Relaxed crystal structures

Ta3CoB2 (Amm2), relaxed in r2SCAN:
{"group": "Amm2", "cell": {"a": 3.114, "b": 3.244, "c": 14.778}, "sites": [["Ta", "2a", 0, 0, 0.088], ["Ta", "2b", 0.5, 0, 0.9139], ["Ta", "2a", 0, 0, 0.2903], ["Co", "2b", 0.5, 0, 0.6928], ["B", "2b", 0.5, 0, 0.5338], ["B", "2a", 0, 0, 0.4661]]}

Ti3CoB2 (P3m1), relaxed in r2SCAN:
{"group": "P3m1", "cell": {"a": 2.969, "c": 9.509}, "sites": [["Ti", "1a", 0, 0, 0.178], ["Ti", "1a", 0, 0, 0.8387], ["Ti", "1c", "2/3", "1/3", 0.5893], ["Co", "1b", "1/3", "2/3", 0.3891], ["B", "1b", "1/3", "2/3", 0.0075], ["B", "1c", "2/3", "1/3", 0.0094]]}

PaCo3B2 (P6/mmm), relaxed in r2SCAN:
{"group": "P6/mmm", "cell": {"a": 4.976, "c": 3.018}, "sites": [["Pa", "1a", 0, 0, 0], ["Co", "3g", 0.5, 0, 0.5], ["B", "2c", "1/3", "2/3", 0]]}

Ti3CoB2 (Amm2), relaxed in PBE:
{"group": "Amm2", "cell": {"a": 3.019, "b": 3.201, "c": 14.303}, "sites": [["Ti", "2a", 0, 0, 0.0897], ["Ti", "2b", 0.5, 0, 0.9171], ["Ti", "2a", 0, 0, 0.2938], ["Co", "2b", 0.5, 0, 0.6978], ["B", "2b", 0.5, 0, 0.5364], ["B", "2a", 0, 0, 0.4702]]}
